Relaxed structures from a DFT study of these cases:
- Cl in place of one Si atom in the top plane of the Ru/Si-terminated CsCl-type RuSi(110) surface
- Cl in place of one Si atom 2.1 Å below the Ru/Si-terminated CsCl-type RuSi(110) surface
- Cl in place of one Si atom 4.2 Å below the Ru/Si-terminated CsCl-type RuSi(110) surface

They can include metastable forms, forms that only their symmetry keeps from distorting, and reference structures, such as a clean host or a free molecule. Many lattices were held, and may come from another functional. Learned potentials proposed many of the starting structures, and made any amorphous part.

A slab (1 Cl, 36 Ru and 35 Si atoms), relaxed in rev-vdW-DF2 with the first 24 atoms held:
72
Lattice="8.7915 0 0 -2.9305 8.2887 0 0 0 23.9" pbc="T T F"
Ru 4.396 0 5.5
Si 1.954 0.691 5.5
Ru -0.488 1.381 5.5
Si 5.861 2.072 5.5
Ru 3.419 2.763 5.5
Si 0.977 3.454 5.5
Ru -1.465 4.144 5.5
Si 4.884 4.835 5.5
Ru 2.442 5.526 5.5
Si 0 6.216 5.5
Ru -2.442 6.907 5.5
Si 3.907 7.598 5.5
Si 0 0 7.572
Ru 6.349 0.691 7.572
Si 3.907 1.381 7.572
Ru 1.465 2.072 7.572
Si -0.977 2.763 7.572
Ru 5.373 3.454 7.572
Si 2.93 4.144 7.572
Ru 0.488 4.835 7.572
Si -1.954 5.526 7.572
Ru 4.396 6.216 7.572
Si 1.954 6.907 7.572
Ru -0.489 7.598 7.572
Ru 4.397 0.001 9.626
Si 1.955 0.692 9.645
Ru -0.484 1.382 9.631
Si 5.865 2.072 9.649
Ru 3.423 2.766 9.624
Si 0.974 3.454 9.647
Ru 7.32 4.141 9.621
Si 4.886 4.836 9.647
Ru 2.443 5.528 9.623
Si -0.006 6.214 9.647
Ru 6.341 6.907 9.625
Si 3.905 7.597 9.647
Si 0.002 -0.001 11.714
Ru 6.351 0.687 11.695
Si 3.911 1.383 11.719
Ru 1.483 2.076 11.689
Si -0.967 2.749 11.746
Ru 5.377 3.456 11.694
Si 2.929 4.143 11.715
Ru 0.474 4.829 11.674
Si -1.96 5.541 11.747
Ru 4.384 6.217 11.698
Si 1.947 6.901 11.722
Ru -0.5 7.598 11.677
Ru -0.472 1.396 13.715
Ru 3.433 2.77 13.729
Ru -1.459 4.146 13.724
Ru 2.406 5.509 13.694
Ru 6.351 6.893 13.723
Ru 1.442 8.274 13.691
Si 5.864 2.076 13.825
Si 0.985 3.453 13.84
Si 4.88 4.818 13.829
Si -0.003 6.215 13.835
Si 1.931 0.677 13.864
Si 3.949 7.604 13.867
Ru 6.277 0.67 15.735
Ru 4.266 6.127 15.738
Ru 1.587 2.083 15.804
Si -0.934 2.671 15.837
Ru 5.45 3.481 15.781
Ru 0.463 4.82 15.767
Si -1.985 5.63 15.841
Ru -0.414 7.659 15.803
Si 4.02 1.439 15.874
Si 2.944 4.098 15.946
Si 1.89 6.909 15.883
Cl 1.11 0.4 17.515

A slab (1 Cl, 36 Ru and 35 Si atoms), relaxed in rev-vdW-DF2 with the first 24 atoms held:
72
Lattice="8.7915 0 0 -2.9305 8.2887 0 0 0 23.9" pbc="T T F"
Ru 4.396 0 5.5
Si 1.954 0.691 5.5
Ru -0.488 1.381 5.5
Si 5.861 2.072 5.5
Ru 3.419 2.763 5.5
Si 0.977 3.454 5.5
Ru -1.465 4.144 5.5
Si 4.884 4.835 5.5
Ru 2.442 5.526 5.5
Si 0 6.216 5.5
Ru -2.442 6.907 5.5
Si 3.907 7.598 5.5
Si 0 0 7.572
Ru 6.349 0.691 7.572
Si 3.907 1.381 7.572
Ru 1.465 2.072 7.572
Si -0.977 2.763 7.572
Ru 5.373 3.454 7.572
Si 2.93 4.144 7.572
Ru 0.488 4.835 7.572
Si -1.954 5.526 7.572
Ru 4.396 6.216 7.572
Si 1.954 6.907 7.572
Ru -0.489 7.598 7.572
Si 1.959 0.691 9.648
Ru -0.478 1.379 9.624
Si 5.863 2.067 9.647
Ru 3.426 2.759 9.624
Si 0.979 3.45 9.647
Ru 7.318 4.137 9.622
Si 4.884 4.829 9.648
Ru 2.445 5.52 9.622
Si 0.001 6.21 9.648
Ru -2.439 6.904 9.635
Si 3.905 7.594 9.646
Ru 1.461 8.28 9.625
Si 8.789 -0.001 11.708
Ru 6.356 0.683 11.671
Si 3.914 1.383 11.729
Ru 1.489 2.071 11.692
Si -0.975 2.765 11.72
Ru 5.37 3.448 11.701
Si 2.925 4.137 11.729
Ru 0.475 4.826 11.673
Si 6.825 5.556 11.74
Ru 4.38 6.207 11.698
Si 1.954 6.906 11.726
Ru -0.476 7.602 11.711
Ru 4.439 0.031 13.723
Ru -0.496 1.43 13.676
Ru -1.473 4.182 13.711
Ru 2.387 5.526 13.708
Ru 6.331 6.912 13.72
Si 5.87 2.06 13.836
Ru 3.42 2.778 13.755
Si 0.99 3.452 13.843
Si 4.877 4.811 13.832
Si 0 6.214 13.835
Si 1.926 0.657 13.86
Si 3.952 7.584 13.867
Ru 6.417 0.629 15.772
Ru 1.499 2.022 15.767
Si -0.956 2.738 15.772
Ru 5.436 3.441 15.777
Ru 0.437 4.8 15.785
Si 6.798 5.632 15.838
Ru 4.264 6.101 15.754
Ru -0.377 7.619 15.754
Si 4.045 1.348 15.915
Si 2.917 4.042 15.946
Si 1.911 6.886 15.914
Cl -0.208 0.741 17.272

A slab (1 Cl, 36 Ru and 35 Si atoms), relaxed in rev-vdW-DF2 with the first 24 atoms held:
72
Lattice="8.7915 0 0 -2.9305 8.2887 0 0 0 23.9" pbc="T T F"
Ru 4.396 0 5.5
Si 1.954 0.691 5.5
Ru -0.488 1.381 5.5
Si 5.861 2.072 5.5
Ru 3.419 2.763 5.5
Si 0.977 3.454 5.5
Ru -1.465 4.144 5.5
Si 4.884 4.835 5.5
Ru 2.442 5.526 5.5
Si 0 6.216 5.5
Ru -2.442 6.907 5.5
Si 3.907 7.598 5.5
Si 0 0 7.572
Ru 6.349 0.691 7.572
Si 3.907 1.381 7.572
Ru 1.465 2.072 7.572
Si -0.977 2.763 7.572
Ru 5.373 3.454 7.572
Si 2.93 4.144 7.572
Ru 0.488 4.835 7.572
Si -1.954 5.526 7.572
Ru 4.396 6.216 7.572
Si 1.954 6.907 7.572
Ru -0.489 7.598 7.572
Ru 4.402 0.005 9.62
Si 1.947 0.689 9.645
Ru 8.301 1.378 9.635
Ru 3.422 2.761 9.624
Ru 7.325 4.145 9.638
Si 4.885 4.84 9.648
Ru 2.445 5.527 9.624
Si -0.006 6.227 9.65
Ru 6.34 6.909 9.622
Si 5.864 2.072 9.653
Si 0.981 3.443 9.655
Si 3.915 7.605 9.654
Ru -0.486 7.561 11.645
Ru 6.349 0.693 11.698
Si 3.887 1.372 11.688
Ru 1.449 2.11 11.666
Si 7.803 2.764 11.725
Ru 5.36 3.451 11.704
Si 2.94 4.156 11.722
Ru 0.502 4.841 11.689
Si 6.832 5.528 11.727
Ru 4.399 6.229 11.688
Si 1.961 6.902 11.717
Si 0.044 0.025 11.806
Ru 3.43 2.81 13.734
Ru -1.46 4.151 13.714
Ru 2.46 5.526 13.732
Ru 1.489 8.233 13.703
Ru 8.2 1.406 13.809
Si 0.942 3.459 13.796
Si 4.894 4.881 13.848
Si -0.031 6.182 13.795
Ru 6.299 6.858 13.775
Si 5.854 2.08 13.873
Si 3.9 7.607 13.88
Cl 2.31 0.797 14.212
Ru 6.192 0.733 15.843
Ru 1.465 2.123 15.811
Ru 5.416 3.514 15.791
Ru 0.516 4.825 15.764
Ru 4.355 6.229 15.824
Ru -0.511 7.508 15.809
Si 8.675 0.029 15.892
Si 7.806 2.759 15.985
Si 2.937 4.163 16
Si -1.938 5.538 15.998
Si 1.942 6.88 15.96
Si 3.924 1.711 16.514

A slab (1 Cl, 36 Ru and 35 Si atoms), relaxed in rev-vdW-DF2 with the first 24 atoms held:
72
Lattice="8.7915 0 0 -2.9305 8.2887 0 0 0 23.9" pbc="T T F"
Ru 4.396 0 5.5
Si 1.954 0.691 5.5
Ru -0.488 1.381 5.5
Si 5.861 2.072 5.5
Ru 3.419 2.763 5.5
Si 0.977 3.454 5.5
Ru -1.465 4.144 5.5
Si 4.884 4.835 5.5
Ru 2.442 5.526 5.5
Si 0 6.216 5.5
Ru -2.442 6.907 5.5
Si 3.907 7.598 5.5
Si 0 0 7.572
Ru 6.349 0.691 7.572
Si 3.907 1.381 7.572
Ru 1.465 2.072 7.572
Si -0.977 2.763 7.572
Ru 5.373 3.454 7.572
Si 2.93 4.144 7.572
Ru 0.488 4.835 7.572
Si -1.954 5.526 7.572
Ru 4.396 6.216 7.572
Si 1.954 6.907 7.572
Ru -0.489 7.598 7.572
Ru 4.395 0 9.629
Si 1.951 0.685 9.649
Ru 8.301 1.384 9.634
Si 5.866 2.069 9.645
Ru 3.428 2.734 9.593
Si 0.97 3.45 9.644
Ru -1.465 4.144 9.627
Si 4.892 4.838 9.643
Ru 2.432 5.555 9.593
Si -0.005 6.219 9.646
Ru -2.44 6.904 9.634
Si 3.91 7.604 9.648
Si 0 -0.001 11.741
Ru 6.348 0.689 11.7
Si 3.916 1.352 11.731
Ru 1.425 2.021 11.726
Si 7.796 2.758 11.743
Ru 5.428 3.443 11.726
Ru 0.431 4.844 11.727
Si -1.936 5.529 11.744
Ru 4.435 6.266 11.725
Si 1.944 6.935 11.732
Ru -0.488 7.598 11.7
Cl 2.932 4.143 11.809
Ru 4.395 0 13.74
Ru 8.281 1.374 13.752
Ru 3.419 2.74 13.775
Ru 7.325 4.143 13.776
Ru 2.441 5.549 13.778
Ru -2.421 6.913 13.752
Si 1.948 0.677 13.866
Si 5.869 2.066 13.87
Si 0.943 3.442 13.888
Si 4.917 4.848 13.89
Si -0.009 6.222 13.87
Si 3.912 7.612 13.866
Ru 6.328 0.685 15.798
Ru 1.444 2.063 15.797
Ru 5.361 3.452 15.803
Ru 0.496 4.836 15.803
Ru 4.416 6.226 15.798
Ru -0.468 7.604 15.798
Si 0 0 15.975
Si 3.887 1.413 15.956
Si 7.794 2.765 15.971
Si 2.929 4.145 16.015
Si -1.935 5.523 15.971
Si 1.972 6.874 15.956
